Relaxed crystal structures

Ag2IrWO6 (Cmmm), relaxed in r2SCAN:
{"group": "Cmmm", "cell": {"a": 5.855, "b": 11.249, "c": 3.78}, "sites": [["Ag", "4e", 0.25, 0.25, 0], ["Ir", "2c", 0.5, 0, 0.5], ["W", "2d", 0, 0, 0.5], ["O", "2a", 0, 0, 0], ["O", "2b", 0.5, 0, 0], ["O", "8q", 0.2364, 0.1213, 0.5]]}

Ag2IrWO6 (R-3), relaxed in r2SCAN:
{"group": "R-3", "cell": {"a": 5.438, "c": 13.445}, "sites": [["Ag", "6c", 0, 0, 0.2504], ["Ir", "3a", 0, 0, 0], ["W", "3b", 0, 0, 0.5], ["O", "18f", 0.0056, 0.4456, 0.2488]]}

Ag2IrWO6 (P2/m), relaxed in r2SCAN:
{"group": "P2/m", "cell": {"a": 6.417, "b": 6.352, "c": 27.095, "beta": 90.58}, "sites": [["Ir", "4o", 0.7502, 0.2493, 0.0568], ["Ir", "2m", 0.2512, 0, 0.0594], ["Ir", "2n", 0.2561, 0.5, 0.0592], ["O", "2m", 0.9432, 0, 0.0586], ["O", "2m", 0.5575, 0, 0.0574], ["O", "2n", 0.945, 0.5, 0.0594], ["O", "2n", 0.5601, 0.5, 0.058], ["O", "4o", 0.2565, 0.2502, 0.1043], ["O", "4o", 0.2495, 0.2506, 0.015], ["W", "2m", 0.7975, 0, 0.1685], ["O", "4o", 0.7518, 0.2361, 0.1325], ["O", "2m", 1.0523, 0, 0.1943], ["O", "2m", 0.6161, 0, 0.2168], ["Ag", "2n", 0.0121, 0.5, 0.1546], ["Ag", "4o", 0.3274, 0.2492, 0.1913], ["W", "2n", 0.7314, 0.5, 0.2715], ["O", "2n", 0.9566, 0.5, 0.2341], ["O", "2n", 0.5038, 0.5, 0.2321], ["O", "4o", 0.7355, 0.2726, 0.3098], ["Ag", "2m", -0.0152, 0, 0.3205], ["Ag", "2m", 0.4827, 0, 0.3162], ["W", "2n", 0.2379, 0.5, 0.3608], ["O", "4o", 0.2366, 0.2711, 0.3228], ["O", "2n", 0.0148, 0.5, 0.3998], ["O", "2n", 0.4646, 0.5, 0.3995], ["Ag", "4o", 0.7419, 0.2529, 0.4092], ["W", "2m", 0.2478, 0, 0.4543], ["O", "2m", 0.0191, 0, 0.4164], ["O", "2m", 0.4707, 0, 0.4155], ["O", "4o", 0.2502, 0.227, 0.493], ["Ag", "1f", 0, 0.5, 0.5], ["Ag", "1h", 0.5, 0.5, 0.5]]}

Ag2IrWO6 (P21/m), relaxed in r2SCAN:
{"group": "P2_1/m", "cell": {"a": 8.294, "b": 6.299, "c": 6.522, "beta": 114.54}, "sites": [["Ir", "2a", 0, 0, 0], ["W", "2e", 0.3581, 0.25, 0.2913], ["O", "4f", 0.2655, 0.0023, 0.1335], ["O", "2e", 0.3941, 0.25, 0.5761], ["O", "2e", 0.5718, 0.25, 0.294], ["O", "2e", -0.0107, 0.25, 0.818], ["O", "2e", 1.0575, 0.25, 0.2215], ["Ag", "2e", 0.0032, 0.25, 0.5072], ["Ag", "2e", 0.4553, 0.75, 0.0536]]}

Ag2IrWO6 (P-1), relaxed in r2SCAN:
{"group": "P-1", "cell": {"a": 6.341, "b": 6.318, "c": 27.338, "alpha": 87.57, "beta": 89.25, "gamma": 90.12}, "sites": [["Ir", "2i", 0.7486, 0.2351, 0.0582], ["Ir", "2i", 0.7492, 0.739, 0.0579], ["Ir", "2i", 0.2487, 0.9884, 0.0575], ["Ir", "2i", 0.2517, 0.4894, 0.0578], ["O", "2i", 0.9418, 0.9881, 0.0561], ["O", "2i", 0.5555, 0.9871, 0.0578], ["O", "2i", 0.9422, 0.4879, 0.0592], ["O", "2i", 0.5577, 0.4873, 0.0602], ["O", "2i", 0.2434, 0.2317, 0.1027], ["O", "2i", 0.2451, 0.732, 0.1022], ["O", "2i", 0.2543, 0.2495, 0.0136], ["O", "2i", 0.2535, 0.7455, 0.0132], ["W", "2i", 0.7977, 0.9558, 0.1757], ["O", "2i", 0.7538, 0.182, 0.1327], ["O", "2i", 0.7593, 0.7449, 0.1322], ["O", "2i", 0.0497, 0.026, 0.1988], ["O", "2i", 0.583, 0.9867, 0.2174], ["Ag", "2i", -0.0186, 0.4542, 0.1591], ["Ag", "2i", 0.3638, 0.2731, 0.1754], ["Ag", "2i", 0.2984, 0.7529, 0.1833], ["W", "2i", 0.694, 0.5276, 0.2669], ["O", "2i", 0.8681, 0.6665, 0.2233], ["O", "2i", 0.469, 0.4944, 0.229], ["O", "2i", 0.8379, 0.2953, 0.2825], ["O", "2i", 0.6715, 0.7076, 0.3159], ["Ag", "2i", 1.0105, 0.0159, 0.3014], ["Ag", "2i", 0.5112, 0.0186, 0.3134], ["W", "2i", 0.2743, 0.5227, 0.3574], ["O", "2i", 0.4319, 0.3538, 0.3205], ["O", "2i", 0.1965, 0.7443, 0.3198], ["O", "2i", 0.0494, 0.3828, 0.3805], ["O", "2i", 0.4258, 0.6013, 0.4084], ["Ag", "2i", 0.7626, 0.2241, 0.4027], ["Ag", "2i", 0.7512, 0.7121, 0.4107], ["W", "2i", 0.2529, -0.0092, 0.4522], ["O", "2i", 0.0447, 0.8792, 0.4183], ["O", "2i", 0.4581, 0.0718, 0.4101], ["O", "2i", 0.1553, 0.2149, 0.4825], ["O", "2i", 0.3419, 0.8088, 0.4993], ["Ag", "1g", 0, 0.5, 0.5], ["Ag", "1h", 0.5, 0.5, 0.5]]}

Ag2IrWO6 (R3), relaxed in r2SCAN:
{"group": "R3", "cell": {"a": 13.021, "c": 16.607}, "sites": [["Ag", "3a", 0, 0, 0], ["Ag", "3a", 0, 0, 0.2091], ["Ag", "3a", 0, 0, 0.5066], ["Ag", "9b", 0.0712, 0.1458, 0.3591], ["Ag", "9b", 0.1952, 0.4082, 0.4129], ["Ag", "9b", 0.2102, 0.7819, 0.9254], ["Ir", "9b", 0.057, 0.4572, 0.7608], ["Ir", "9b", 0.1208, 0.7332, 0.2089], ["W", "9b", 0.0368, 0.4352, 0.2555], ["W", "9b", 0.1029, 0.7297, 0.7146], ["O", "9b", 0.0097, 0.6474, 0.974], ["O", "9b", 0.0106, 0.6885, 0.8046], ["O", "9b", 0.023, 0.3407, 0.4957], ["O", "9b", 0.0323, 0.3413, 0.995], ["O", "9b", 0.0705, 0.8662, 0.025], ["O", "9b", 0.0819, 0.8761, 0.5361], ["O", "9b", 0.0841, 0.5385, 0.3633], ["O", "9b", 0.0962, 0.5484, 0.8615], ["O", "9b", 0.1924, 0.45, 0.2806], ["O", "9b", 0.2072, 0.0831, 0.1049], ["O", "9b", 0.2108, 0.7884, 0.6074], ["O", "9b", 0.2124, 0.7852, 0.1077]]}

Ag2IrWO6 (P-1), relaxed in r2SCAN:
{"group": "P-1", "cell": {"a": 5.417, "b": 4.633, "c": 46.486, "alpha": 85.3, "beta": 85.95, "gamma": 90.04}, "sites": [["Ir", "2i", 0.1546, 0.9762, 0.0273], ["Ir", "2i", 0.6534, 0.4771, 0.0279], ["Ir", "2i", 0.4541, 0.9387, 0.0827], ["Ir", "2i", 0.966, 0.4249, 0.0829], ["O", "2i", 0.9438, 0.2731, 0.0444], ["O", "2i", 0.4469, 0.1455, 0.0434], ["O", "2i", 0.3637, 0.6757, 0.011], ["O", "2i", 0.8629, 0.8039, 0.0112], ["O", "2i", 0.2467, 0.2232, 0.0983], ["O", "2i", 0.7414, 0.1066, 0.1021], ["O", "2i", 0.6709, 0.6313, 0.0672], ["O", "2i", 0.1718, 0.7554, 0.0657], ["O", "2i", 0.4426, 0.7619, 0.1231], ["O", "2i", -0.0346, 0.5865, 0.1222], ["W", "2i", 0.754, 0.8279, 0.1384], ["O", "2i", 0.6087, 0.6259, 0.1705], ["O", "2i", 0.9303, 0.0713, 0.1582], ["Ag", "2i", 0.3185, 0.2997, 0.1464], ["Ag", "2i", 0.2092, 0.7806, 0.1848], ["Ag", "2i", 0.6658, 0.1987, 0.1975], ["W", "2i", 0.1462, 0.2179, 0.2448], ["O", "2i", 0.3091, 0.4319, 0.2676], ["O", "2i", -0.0778, 0.9965, 0.2666], ["O", "2i", -0.0025, 0.4419, 0.2182], ["O", "2i", 0.3608, 0.9923, 0.2262], ["Ag", "2i", 0.5778, 0.1602, 0.293], ["W", "2i", 0.6499, 0.5936, 0.3499], ["O", "2i", 0.8571, 0.8039, 0.3683], ["O", "2i", 0.4806, 0.3506, 0.3758], ["O", "2i", 0.4369, 0.8235, 0.3314], ["O", "2i", 0.8273, 0.4029, 0.3238], ["Ag", "2i", 0.1351, 0.746, 0.302], ["Ag", "2i", 0.1391, 0.6081, 0.3969], ["W", "2i", 0.2207, 0.016, 0.4541], ["O", "2i", 0.4247, 0.2141, 0.4731], ["O", "2i", 0.0523, 0.7656, 0.4791], ["O", "2i", 0.01, 0.2595, 0.4361], ["O", "2i", 0.3964, 0.8246, 0.4277], ["Ag", "2i", 0.7471, 0.09, 0.4067], ["Ag", "2i", 0.7274, 0.4943, 0.4785]]}

Ag2IrWO6 (Cmcm), relaxed in r2SCAN:
{"group": "Cmcm", "cell": {"a": 5.851, "b": 11.505, "c": 7.392}, "sites": [["Ag", "8g", 0.2444, 0.237, 0.25], ["Ir", "4a", 0, 0, 0], ["W", "4b", 0, 0.5, 0], ["O", "4c", 0, 0.0577, 0.25], ["O", "4c", 0, 0.5403, 0.25], ["O", "16h", 0.2367, 0.386, 0.0398]]}

Ag2IrWO6 (P-1), relaxed in r2SCAN:
{"group": "P-1", "cell": {"a": 6.348, "b": 6.302, "c": 29.244, "alpha": 99.29, "beta": 98.67, "gamma": 90.62}, "sites": [["Ir", "2i", 0.7857, 0.2911, 0.055], ["Ir", "2i", 0.7866, 0.7893, 0.0543], ["Ir", "2i", 0.2881, 0.0418, 0.0562], ["Ir", "2i", 0.2884, 0.5428, 0.056], ["O", "2i", 0.9809, 0.0441, 0.0575], ["O", "2i", 0.5942, 0.039, 0.0549], ["O", "2i", 0.9812, 0.5432, 0.0568], ["O", "2i", 0.5933, 0.5394, 0.0544], ["O", "2i", 0.3204, 0.3275, 0.0989], ["O", "2i", 0.3218, 0.8228, 0.0986], ["O", "2i", 0.2557, 0.26, 0.0139], ["O", "2i", 0.2537, 0.7605, 0.0134], ["O", "2i", 0.8173, 0.3385, 0.1277], ["O", "2i", 0.8322, 0.8429, 0.1256], ["W", "2i", 0.8808, 0.1122, 0.1598], ["O", "2i", 0.1495, 0.1462, 0.1836], ["O", "2i", 0.7339, 0.1209, 0.2062], ["Ag", "2i", 0.4334, 0.3984, 0.1717], ["Ag", "2i", 0.423, 0.8818, 0.1759], ["Ag", "2i", 1.0298, 0.6129, 0.1717], ["W", "2i", 0.3275, 0.6486, 0.278], ["O", "2i", 0.4939, 0.4738, 0.2465], ["O", "2i", 0.2298, 0.8028, 0.2326], ["O", "2i", 0.5295, 0.7612, 0.3279], ["O", "2i", 0.1199, 0.4872, 0.2904], ["Ag", "2i", 0.8333, 0.3522, 0.3058], ["Ag", "2i", 0.8517, 0.8581, 0.3262], ["W", "2i", 0.3826, 0.1119, 0.361], ["O", "2i", 0.5756, 0.203, 0.3301], ["O", "2i", 0.1749, -0.0599, 0.3214], ["O", "2i", 0.2567, 0.3449, 0.3844], ["O", "2i", 0.4959, 1.0019, 0.4119], ["Ag", "2i", 0.1452, 0.6613, 0.4082], ["Ag", "2i", 0.6321, 0.6846, 0.4155], ["W", "2i", 0.9555, 0.211, 0.454], ["O", "2i", 0.8193, 0.4033, 0.4232], ["O", "2i", -0.0138, 0.9711, 0.4137], ["O", "2i", 0.2076, 0.3234, 0.4834], ["O", "2i", 0.8113, 0.1572, 0.4989], ["Ag", "1h", 0.5, 0.5, 0.5], ["Ag", "1f", 0.5, 0, 0.5]]}

Ag2IrWO6 (P-1), relaxed in r2SCAN:
{"group": "P-1", "cell": {"a": 6.368, "b": 6.274, "c": 27.741, "alpha": 94.74, "beta": 101.13, "gamma": 89.76}, "sites": [["Ir", "2i", 0.7991, 0.2662, 0.0588], ["Ir", "2i", 0.8017, 0.7695, 0.0581], ["Ir", "2i", 0.3004, 0.0197, 0.0583], ["Ir", "2i", 0.3026, 0.5212, 0.0584], ["O", "2i", 0.993, 0.0181, 0.057], ["O", "2i", 0.6059, 0.0179, 0.0579], ["O", "2i", 0.9956, 0.5184, 0.0598], ["O", "2i", 0.61, 0.5209, 0.0604], ["O", "2i", 0.3359, 0.2891, 0.1042], ["O", "2i", 0.3388, 0.7876, 0.1035], ["O", "2i", 0.2664, 0.2568, 0.0139], ["O", "2i", 0.262, 0.7529, 0.0133], ["O", "2i", 0.8546, 0.2484, 0.1338], ["O", "2i", 0.8874, 0.8103, 0.1323], ["W", "2i", 0.9535, 0.0454, 0.1769], ["O", "2i", 0.2179, 0.1518, 0.1987], ["O", "2i", 0.7754, 0.0642, 0.2201], ["Ag", "2i", 0.5391, 0.387, 0.1738], ["Ag", "2i", 0.4499, 0.8572, 0.1858], ["Ag", "2i", 0.1284, 0.5259, 0.163], ["W", "2i", 0.9134, 0.7575, 0.2697], ["O", "2i", 1.0788, 0.7964, 0.2223], ["O", "2i", 0.7013, 0.599, 0.2331], ["O", "2i", 0.079, 0.5768, 0.3042], ["O", "2i", 0.7405, 0.8847, 0.3119], ["Ag", "2i", 0.4026, 0.4619, 0.3227], ["Ag", "2i", 0.4153, 0.9583, 0.3079], ["W", "2i", 0.9317, 0.1574, 0.355], ["O", "2i", 0.0879, 0.0329, 0.3091], ["O", "2i", 0.7119, 0.3154, 0.3316], ["O", "2i", 0.1239, 0.3484, 0.3886], ["O", "2i", 0.89, 1.0082, 0.4051], ["Ag", "2i", 0.1837, 0.6929, 0.4153], ["Ag", "2i", 0.7135, 0.7225, 0.4114], ["W", "2i", 0.4542, 0.2256, 0.4503], ["O", "2i", 0.5482, 0.4369, 0.4203], ["O", "2i", 0.3898, 0.9887, 0.4094], ["O", "2i", 0.6797, 0.1638, 0.4957], ["O", "2i", 0.2577, 0.3051, 0.4868], ["Ag", "1g", 0, 0.5, 0.5], ["Ag", "1b", 0, 0, 0.5]]}

Ag2IrWO6 (P21/m), relaxed in r2SCAN:
{"group": "P2_1/m", "cell": {"a": 6.374, "b": 5.649, "c": 7.41, "beta": 86.43}, "sites": [["Ir", "2a", 0, 0, 0], ["W", "2e", 0.8547, 0.25, 0.3859], ["O", "2e", 0.1188, 0.25, 0.1626], ["O", "2e", 0.843, 0.25, 0.8828], ["O", "4f", 0.7797, 0.0162, 0.2082], ["O", "2e", 0.6124, 0.25, 0.5065], ["O", "2c", 0, 0, 0.5], ["Ag", "2e", 0.495, 0.75, 0.1877], ["Ag", "2e", 0.4529, 0.25, 0.1865]]}

Ag2TiWO6 (Imma), no spin, relaxed in r2SCAN:
{"group": "Imma", "cell": {"a": 7.242, "b": 7.209, "c": 10.157}, "sites": [["Ag", "4b", 0, 0, 0.5], ["Ag", "4d", 0.25, 0.25, 0.75], ["Ti", "4a", 0, 0, 0], ["W", "4c", 0.25, 0.25, 0.25], ["O", "4e", 0, 0.25, 0.9274], ["O", "4e", 0, 0.25, 0.3127], ["O", "16j", 0.1957, 0.0633, 0.1252]]}

Ag2TiWO6 (P-1), no spin, relaxed in r2SCAN:
{"group": "P-1", "cell": {"a": 6.52, "b": 6.005, "c": 28, "alpha": 90.05, "beta": 90.27, "gamma": 91.14}, "sites": [["Ti", "2i", 0.7524, 0.2501, 0.0538], ["Ti", "2i", 0.748, 0.752, 0.0536], ["Ti", "2i", 0.2497, 0.9937, 0.0631], ["Ti", "2i", 0.2573, 0.499, 0.0608], ["O", "2i", 0.946, 1.0034, 0.0581], ["O", "2i", 0.5558, 0.9977, 0.0583], ["O", "2i", 0.9442, 0.4991, 0.0607], ["O", "2i", 0.5564, 0.4982, 0.0595], ["O", "2i", 0.2521, 0.2487, 0.1025], ["O", "2i", 0.249, 0.7485, 0.1024], ["O", "2i", 0.2493, 0.2528, 0.0119], ["O", "2i", 0.2501, 0.7472, 0.0121], ["W", "2i", 0.7864, 1.0006, 0.171], ["O", "2i", 0.7467, 0.2329, 0.1321], ["O", "2i", 0.758, 0.7704, 0.1303], ["O", "2i", 0.0365, 0.0625, 0.1958], ["O", "2i", 0.5826, 1.0088, 0.2131], ["Ag", "2i", 0.0157, 0.5194, 0.1538], ["Ag", "2i", 0.3578, 0.2901, 0.1764], ["Ag", "2i", 0.2506, 0.8007, 0.2211], ["W", "2i", 0.6959, 0.5558, 0.2655], ["O", "2i", 0.8718, 0.6742, 0.2234], ["O", "2i", 0.4575, 0.5134, 0.2346], ["O", "2i", 0.8021, 0.3039, 0.2851], ["O", "2i", 0.6752, 0.7369, 0.316], ["Ag", "2i", 1.0017, 0.0459, 0.3042], ["Ag", "2i", 0.5065, 0.0403, 0.319], ["W", "2i", 0.2294, 0.5473, 0.3616], ["O", "2i", 0.3653, 0.3555, 0.3271], ["O", "2i", 0.1728, 0.7588, 0.319], ["O", "2i", 0.0119, 0.3967, 0.384], ["O", "2i", 0.4029, 0.6427, 0.4085], ["Ag", "2i", 0.7385, 0.2355, 0.4067], ["Ag", "2i", 0.7287, 0.7284, 0.4104], ["W", "2i", 0.2437, -0.0276, 0.451], ["O", "2i", 0.0432, 0.8481, 0.4143], ["O", "2i", 0.4372, 0.0982, 0.4147], ["O", "2i", 0.1341, 0.1964, 0.4821], ["O", "2i", 0.3338, 0.8006, 0.4988], ["Ag", "1g", 0, 0.5, 0.5], ["Ag", "1h", 0.5, 0.5, 0.5]]}

Ag2IrWO6 (P-1), relaxed in r2SCAN:
{"group": "P-1", "cell": {"a": 5.053, "b": 7.489, "c": 7.501, "alpha": 76.33, "beta": 80.48, "gamma": 83.34}, "sites": [["Ag", "2i", 0.1538, 0.103, 0.3248], ["Ag", "2i", 0.3015, 0.668, 0.8852], ["Ir", "2i", 0.2219, 0.5697, 0.4262], ["W", "2i", 0.2688, 0.2181, 0.7919], ["O", "2i", 0.0643, 0.6372, 0.1854], ["O", "2i", 0.1392, 0.3041, 0.5015], ["O", "2i", 0.1744, 0.9967, 0.8007], ["O", "2i", 0.3473, 0.2155, 0.0126], ["O", "2i", 0.384, 0.81, 0.3504], ["O", "2i", 0.3962, 0.501, 0.6664]]}

Ag2TiWO6 (C2/c), no spin, relaxed in r2SCAN:
{"group": "C2/c", "cell": {"a": 11.653, "b": 9.129, "c": 5.098, "beta": 100.13}, "sites": [["Ag", "8f", 0.2211, 0.1024, 0.3207], ["Ti", "4e", 0, 0.4108, 0.25], ["W", "4e", 0, 0.7772, 0.25], ["O", "8f", 0.0864, 0.4171, 0.616], ["O", "8f", 0.0893, 0.2719, 0.0951], ["O", "8f", 0.105, 0.1055, 0.654]]}
